Relaxed structures from a DFT study of cyclo[C(CH2CH3)CH2CH2CH2CHCH] adsorbed on Ru(10-15)

They can include metastable forms and reference structures, such as a clean host or a free molecule. Learned potentials proposed many of the starting structures, and made any amorphous part.

A slab (C8H13Ru80), relaxed in rev-vdW-DF2 with the first 40 atoms held:
101
Lattice="12.5651 0 0 -1.1695 10.7792 0 0 0 25" pbc="T T F"
Ru 6.883 0.747 6
Ru 6.591 3.442 6
Ru 6.299 6.136 6
Ru 6.006 8.831 6
Ru 0.308 0.034 6.134
Ru 0.016 2.728 6.134
Ru -0.276 5.423 6.134
Ru -0.569 8.118 6.134
Ru 4.544 1.856 6.803
Ru 4.252 4.551 6.803
Ru 3.96 7.246 6.803
Ru 3.667 9.941 6.803
Ru 10.535 1.143 6.937
Ru 10.242 3.838 6.937
Ru 9.95 6.533 6.937
Ru 9.657 9.227 6.937
Ru 2.498 0.271 7.607
Ru 2.205 2.966 7.607
Ru 1.913 5.661 7.607
Ru 1.621 8.355 7.607
Ru 8.196 2.252 7.741
Ru 7.903 4.947 7.741
Ru 7.611 7.642 7.741
Ru 7.318 10.337 7.741
Ru 0.159 1.381 8.411
Ru -0.134 4.075 8.411
Ru -0.426 6.77 8.411
Ru -0.718 9.465 8.411
Ru 6.149 0.667 8.544
Ru 5.857 3.362 8.544
Ru 5.564 6.057 8.544
Ru 5.272 8.752 8.544
Ru 10.385 2.49 9.214
Ru 10.092 5.185 9.214
Ru 9.8 7.88 9.214
Ru 9.508 10.574 9.214
Ru 3.81 1.777 9.348
Ru 3.518 4.471 9.348
Ru 3.225 7.166 9.348
Ru 2.933 9.861 9.348
Ru 8.348 0.906 10.013
Ru 8.057 3.601 10.01
Ru 7.76 6.295 10.015
Ru 7.476 8.991 10.017
Ru 1.766 0.193 10.113
Ru 1.477 2.886 10.114
Ru 1.183 5.579 10.114
Ru 0.883 8.276 10.112
Ru 6.001 2.011 10.785
Ru 5.717 4.717 10.789
Ru 5.409 7.395 10.779
Ru 5.12 10.107 10.777
Ru 11.97 1.299 10.933
Ru 11.68 3.995 10.934
Ru 11.383 6.687 10.934
Ru 11.089 9.383 10.935
Ru 3.931 0.417 11.642
Ru 3.348 5.834 11.641
Ru 3.027 8.504 11.607
Ru 9.627 2.406 11.75
Ru 3.634 3.117 11.656
Ru 9.041 7.796 11.739
Ru 8.75 10.493 11.741
Ru 9.331 5.105 11.75
Ru 1.578 1.535 12.329
Ru 1.292 4.228 12.328
Ru 0.99 6.919 12.324
Ru 0.694 9.619 12.324
Ru 7.558 0.843 12.465
Ru 7.264 3.514 12.466
Ru 6.98 6.195 12.466
Ru 6.669 8.899 12.466
Ru 11.887 2.654 13.078
Ru 11.596 5.349 13.08
Ru 11.302 8.042 13.082
Ru 11.008 10.737 13.079
Ru 5.324 1.948 13.215
Ru 5.027 4.616 13.228
Ru 4.682 7.323 13.288
Ru 4.392 10.04 13.27
H 7.373 8.907 14.402
C 4.286 8.707 15.227
H 5.491 4.711 15.256
C 4.876 10.03 15.349
C 5.044 7.468 15.4
H 3.2 8.632 15.362
H 7.949 0.282 15.458
H 3.282 6.22 15.531
C 7.141 8.922 15.508
H 7.086 6.759 15.585
H 5.367 0.009 15.765
C 6.303 10.145 15.849
C 6.47 7.614 15.91
H 8.147 8.996 15.953
C 4.238 6.355 16.069
C 4.961 5.019 16.199
H 4.273 4.208 16.473
H 5.773 5.053 16.941
H 6.44 7.571 17.021
H 6.279 10.254 16.952
H 3.959 6.697 17.089

A slab (C8H13Ru80), relaxed in rev-vdW-DF2 with the first 40 atoms held:
101
Lattice="12.5651 0 0 -1.1695 10.7792 0 0 0 25" pbc="T T F"
Ru 6.883 0.747 6
Ru 6.591 3.442 6
Ru 6.299 6.136 6
Ru 6.006 8.831 6
Ru 0.308 0.034 6.134
Ru 0.016 2.728 6.134
Ru -0.276 5.423 6.134
Ru -0.569 8.118 6.134
Ru 4.544 1.856 6.803
Ru 4.252 4.551 6.803
Ru 3.96 7.246 6.803
Ru 3.667 9.941 6.803
Ru 10.535 1.143 6.937
Ru 10.242 3.838 6.937
Ru 9.95 6.533 6.937
Ru 9.657 9.227 6.937
Ru 2.498 0.271 7.607
Ru 2.205 2.966 7.607
Ru 1.913 5.661 7.607
Ru 1.621 8.355 7.607
Ru 8.196 2.252 7.741
Ru 7.903 4.947 7.741
Ru 7.611 7.642 7.741
Ru 7.318 10.337 7.741
Ru 0.159 1.381 8.411
Ru -0.134 4.075 8.411
Ru -0.426 6.77 8.411
Ru -0.718 9.465 8.411
Ru 6.149 0.667 8.544
Ru 5.857 3.362 8.544
Ru 5.564 6.057 8.544
Ru 5.272 8.752 8.544
Ru 10.385 2.49 9.214
Ru 10.092 5.185 9.214
Ru 9.8 7.88 9.214
Ru 9.508 10.574 9.214
Ru 3.81 1.777 9.348
Ru 3.518 4.471 9.348
Ru 3.225 7.166 9.348
Ru 2.933 9.861 9.348
Ru 8.348 0.905 10.01
Ru 8.053 3.6 10.008
Ru 7.762 6.297 10.009
Ru 7.472 8.989 10.009
Ru 1.766 0.194 10.116
Ru 1.475 2.883 10.12
Ru 1.183 5.581 10.117
Ru 0.89 8.274 10.117
Ru 6.004 2.015 10.796
Ru 5.712 4.709 10.796
Ru 5.42 7.405 10.795
Ru 5.127 10.101 10.795
Ru 11.977 1.296 10.948
Ru 11.669 3.994 10.902
Ru 11.385 6.689 10.939
Ru 11.096 9.386 10.945
Ru 3.926 0.425 11.649
Ru 3.633 3.123 11.649
Ru 3.343 5.813 11.649
Ru 3.049 8.511 11.645
Ru 9.64 2.414 11.717
Ru 9.345 5.097 11.718
Ru 9.046 7.796 11.736
Ru 8.75 10.495 11.732
Ru 1.591 1.532 12.322
Ru 1.273 4.221 12.324
Ru 1.005 6.937 12.317
Ru 0.703 9.613 12.324
Ru 7.551 0.818 12.475
Ru 7.257 3.513 12.473
Ru 6.965 6.212 12.473
Ru 6.676 8.907 12.471
Ru 11.866 2.655 13.133
Ru 11.583 5.353 13.125
Ru 11.317 8.042 13.087
Ru 11.026 10.734 13.118
Ru 5.322 1.942 13.23
Ru 5.038 4.637 13.232
Ru 4.736 7.329 13.229
Ru 4.448 10.026 13.231
H 1.717 4.177 14.482
H 9.763 10.569 14.683
H 10.072 3.946 15.071
C 11.165 4.004 15.075
C 11.764 5.309 15.25
C 11.881 2.75 15.276
H 0.045 0.152 15.416
H 9.988 1.737 15.526
H 1.096 6.315 15.546
C 11.511 0.208 15.565
H 1.338 2.007 15.604
C 1.432 4.17 15.568
H 11.06 6.085 15.587
C 11.03 1.629 15.871
C 0.709 2.866 15.894
C 0.581 5.397 15.873
H 2.397 4.219 16.098
H 10.105 10.264 16.36
H 11.012 1.77 16.971
H 0.589 2.807 16.997
H 0.462 5.477 16.973

A slab (C8H13Ru80), relaxed in rev-vdW-DF2 with the first 40 atoms held:
101
Lattice="12.5651 0 0 -1.1695 10.7792 0 0 0 25" pbc="T T F"
Ru 6.883 0.747 6
Ru 6.591 3.442 6
Ru 6.299 6.136 6
Ru 6.006 8.831 6
Ru 0.308 0.034 6.134
Ru 0.016 2.728 6.134
Ru -0.276 5.423 6.134
Ru -0.569 8.118 6.134
Ru 4.544 1.856 6.803
Ru 4.252 4.551 6.803
Ru 3.96 7.246 6.803
Ru 3.667 9.941 6.803
Ru 10.535 1.143 6.937
Ru 10.242 3.838 6.937
Ru 9.95 6.533 6.937
Ru 9.657 9.227 6.937
Ru 2.498 0.271 7.607
Ru 2.205 2.966 7.607
Ru 1.913 5.661 7.607
Ru 1.621 8.355 7.607
Ru 8.196 2.252 7.741
Ru 7.903 4.947 7.741
Ru 7.611 7.642 7.741
Ru 7.318 10.337 7.741
Ru 0.159 1.381 8.411
Ru -0.134 4.075 8.411
Ru -0.426 6.77 8.411
Ru -0.718 9.465 8.411
Ru 6.149 0.667 8.544
Ru 5.857 3.362 8.544
Ru 5.564 6.057 8.544
Ru 5.272 8.752 8.544
Ru 10.385 2.49 9.214
Ru 10.092 5.185 9.214
Ru 9.8 7.88 9.214
Ru 9.508 10.574 9.214
Ru 3.81 1.777 9.348
Ru 3.518 4.471 9.348
Ru 3.225 7.166 9.348
Ru 2.933 9.861 9.348
Ru 8.342 0.907 10.013
Ru 8.055 3.602 10.009
Ru 7.76 6.293 10.013
Ru 7.466 8.99 10.016
Ru 1.761 0.193 10.108
Ru 1.475 2.886 10.111
Ru 1.184 5.581 10.112
Ru 0.888 8.273 10.11
Ru 6.002 2.014 10.791
Ru 5.705 4.712 10.785
Ru 5.421 7.408 10.787
Ru 5.122 10.099 10.782
Ru 11.969 1.301 10.928
Ru 11.678 3.995 10.932
Ru 11.385 6.688 10.931
Ru 11.091 9.381 10.931
Ru 3.919 0.429 11.614
Ru 3.05 8.51 11.631
Ru 9.623 2.408 11.747
Ru 3.638 3.123 11.657
Ru 9.339 5.105 11.742
Ru 3.343 5.82 11.659
Ru 9.039 7.799 11.744
Ru 8.744 10.494 11.745
Ru 1.571 1.538 12.322
Ru 1.287 4.228 12.328
Ru 0.994 6.92 12.325
Ru 0.7 9.616 12.32
Ru 7.582 0.826 12.457
Ru 7.256 3.515 12.468
Ru 6.973 6.198 12.461
Ru 6.701 8.906 12.457
Ru 11.885 2.652 13.076
Ru 11.597 5.35 13.077
Ru 11.298 8.04 13.077
Ru 11 10.74 13.075
Ru 5.028 4.623 13.215
Ru 5.301 1.981 13.259
Ru 4.709 7.322 13.278
Ru 4.402 10.041 13.293
H 1.763 9.732 14.41
H 5.323 6.838 14.981
C 5.197 0.575 15.108
H 7.272 8.621 15.059
H 3.12 1.209 15.224
H 5.683 1.575 15.306
C 4.949 10.253 15.329
C 4.431 8.912 15.363
H 2.599 7.754 15.481
C 2.037 9.843 15.485
H 6.011 10.453 15.481
C 3.791 0.461 15.68
C 5.359 7.769 15.7
C 2.998 8.716 15.85
C 6.832 8.087 15.919
H 7.409 7.16 16.043
H 1.096 9.736 16.046
H 4.943 7.251 16.585
H 3.846 0.7 16.76
H 6.966 8.707 16.819
H 3.055 8.626 16.955

A slab (C8H13Ru80), relaxed in rev-vdW-DF2 with the first 40 atoms held:
101
Lattice="12.5651 0 0 -1.1695 10.7792 0 0 0 25" pbc="T T F"
Ru 6.883 0.747 6
Ru 6.591 3.442 6
Ru 6.299 6.136 6
Ru 6.006 8.831 6
Ru 0.308 0.034 6.134
Ru 0.016 2.728 6.134
Ru -0.276 5.423 6.134
Ru -0.569 8.118 6.134
Ru 4.544 1.856 6.803
Ru 4.252 4.551 6.803
Ru 3.96 7.246 6.803
Ru 3.667 9.941 6.803
Ru 10.535 1.143 6.937
Ru 10.242 3.838 6.937
Ru 9.95 6.533 6.937
Ru 9.657 9.227 6.937
Ru 2.498 0.271 7.607
Ru 2.205 2.966 7.607
Ru 1.913 5.661 7.607
Ru 1.621 8.355 7.607
Ru 8.196 2.252 7.741
Ru 7.903 4.947 7.741
Ru 7.611 7.642 7.741
Ru 7.318 10.337 7.741
Ru 0.159 1.381 8.411
Ru -0.134 4.075 8.411
Ru -0.426 6.77 8.411
Ru -0.718 9.465 8.411
Ru 6.149 0.667 8.544
Ru 5.857 3.362 8.544
Ru 5.564 6.057 8.544
Ru 5.272 8.752 8.544
Ru 10.385 2.49 9.214
Ru 10.092 5.185 9.214
Ru 9.8 7.88 9.214
Ru 9.508 10.574 9.214
Ru 3.81 1.777 9.348
Ru 3.518 4.471 9.348
Ru 3.225 7.166 9.348
Ru 2.933 9.861 9.348
Ru 8.348 0.906 10.006
Ru 8.056 3.602 10.01
Ru 7.762 6.294 10.007
Ru 7.471 8.991 10.005
Ru 1.762 0.195 10.115
Ru 1.472 2.88 10.118
Ru 1.182 5.582 10.121
Ru 0.887 8.273 10.111
Ru 6 2.013 10.794
Ru 5.71 4.712 10.794
Ru 5.419 7.406 10.797
Ru 5.127 10.1 10.796
Ru 11.68 3.999 10.938
Ru 11.385 6.687 10.949
Ru 11.095 9.383 10.94
Ru 11.981 1.297 10.954
Ru 3.927 0.428 11.644
Ru 3.63 3.12 11.647
Ru 3.337 5.817 11.646
Ru 3.054 8.508 11.642
Ru 9.623 2.402 11.738
Ru 9.334 5.104 11.74
Ru 9.066 7.798 11.707
Ru 8.775 10.499 11.705
Ru 1.595 1.523 12.329
Ru 1.29 4.233 12.322
Ru 0.998 6.927 12.329
Ru 0.711 9.621 12.314
Ru 7.546 0.83 12.468
Ru 7.257 3.514 12.472
Ru 6.96 6.202 12.47
Ru 6.676 8.905 12.474
Ru 11.869 2.661 13.109
Ru 11.593 5.347 13.087
Ru 11.344 8.039 13.148
Ru 5.323 1.939 13.231
Ru 5.025 4.637 13.23
Ru 4.739 7.329 13.232
Ru 4.445 10.028 13.228
Ru 11.052 10.746 13.164
H 8.353 9.096 14.168
H 0.043 2.867 14.928
H 9.696 0.495 15.23
H 8.93 6.989 15.246
C 10.813 8.063 15.213
C 11.389 9.393 15.175
C 8.508 9.115 15.274
C 10.605 10.616 15.268
H 10.875 2.383 15.416
H -0.107 9.482 15.392
H 11.489 7.301 15.632
C 11.94 2.373 15.706
C 9.368 7.916 15.654
H 7.508 9.03 15.727
C 9.134 10.455 15.652
H 0.985 0.937 15.841
C -0.102 0.972 16.024
H 12.046 3.074 16.548
H 9.365 7.806 16.758
H 9.081 10.568 16.756
H 12.321 0.779 17.108

A slab (C8H13Ru80), relaxed in rev-vdW-DF2 with the first 40 atoms held:
101
Lattice="12.5651 0 0 -1.1695 10.7792 0 0 0 25" pbc="T T F"
Ru 6.883 0.747 6
Ru 6.591 3.442 6
Ru 6.299 6.136 6
Ru 6.006 8.831 6
Ru 0.308 0.034 6.134
Ru 0.016 2.728 6.134
Ru -0.276 5.423 6.134
Ru -0.569 8.118 6.134
Ru 4.544 1.856 6.803
Ru 4.252 4.551 6.803
Ru 3.96 7.246 6.803
Ru 3.667 9.941 6.803
Ru 10.535 1.143 6.937
Ru 10.242 3.838 6.937
Ru 9.95 6.533 6.937
Ru 9.657 9.227 6.937
Ru 2.498 0.271 7.607
Ru 2.205 2.966 7.607
Ru 1.913 5.661 7.607
Ru 1.621 8.355 7.607
Ru 8.196 2.252 7.741
Ru 7.903 4.947 7.741
Ru 7.611 7.642 7.741
Ru 7.318 10.337 7.741
Ru 0.159 1.381 8.411
Ru -0.134 4.075 8.411
Ru -0.426 6.77 8.411
Ru -0.718 9.465 8.411
Ru 6.149 0.667 8.544
Ru 5.857 3.362 8.544
Ru 5.564 6.057 8.544
Ru 5.272 8.752 8.544
Ru 10.385 2.49 9.214
Ru 10.092 5.185 9.214
Ru 9.8 7.88 9.214
Ru 9.508 10.574 9.214
Ru 3.81 1.777 9.348
Ru 3.518 4.471 9.348
Ru 3.225 7.166 9.348
Ru 2.933 9.861 9.348
Ru 8.348 0.906 10.006
Ru 8.056 3.602 10.011
Ru 7.762 6.294 10.007
Ru 7.471 8.991 10.005
Ru 1.763 0.194 10.114
Ru 1.475 2.881 10.12
Ru 1.182 5.584 10.119
Ru 0.887 8.273 10.111
Ru 6 2.013 10.794
Ru 5.71 4.712 10.794
Ru 5.418 7.405 10.797
Ru 5.127 10.1 10.796
Ru 11.681 3.994 10.937
Ru 11.386 6.686 10.949
Ru 11.095 9.385 10.94
Ru 11.979 1.3 10.952
Ru 3.926 0.428 11.645
Ru 3.631 3.12 11.646
Ru 3.338 5.817 11.647
Ru 3.053 8.508 11.642
Ru 9.624 2.402 11.738
Ru 9.334 5.106 11.741
Ru 9.067 7.798 11.707
Ru 8.774 10.497 11.707
Ru 1.592 1.526 12.332
Ru 1.288 4.23 12.325
Ru 1 6.928 12.329
Ru 0.709 9.621 12.313
Ru 7.547 0.828 12.469
Ru 7.257 3.514 12.471
Ru 6.961 6.201 12.469
Ru 6.676 8.905 12.474
Ru 11.87 2.664 13.096
Ru 11.592 5.338 13.087
Ru 11.353 8.037 13.149
Ru 5.324 1.939 13.232
Ru 5.027 4.637 13.23
Ru 4.739 7.33 13.232
Ru 4.446 10.027 13.227
Ru 11.038 10.745 13.165
H 8.371 9.004 14.205
H 11.097 2.442 14.939
C 10.871 8.055 15.223
C 11.401 9.405 15.17
H 9.652 0.412 15.273
H 9.027 6.918 15.29
C 8.533 9.03 15.308
C 10.575 10.597 15.273
H -0.096 9.531 15.379
H 0.867 1.132 15.589
H 11.578 7.319 15.635
C 9.438 7.862 15.685
C 9.119 10.388 15.681
H 7.54 8.911 15.769
C 11.638 2.306 15.924
C 12.414 0.991 15.987
H -0.288 3.178 16.11
H 10.798 2.335 16.635
H 9.453 7.759 16.79
H 9.081 10.496 16.787
H -0.032 0.715 17.056
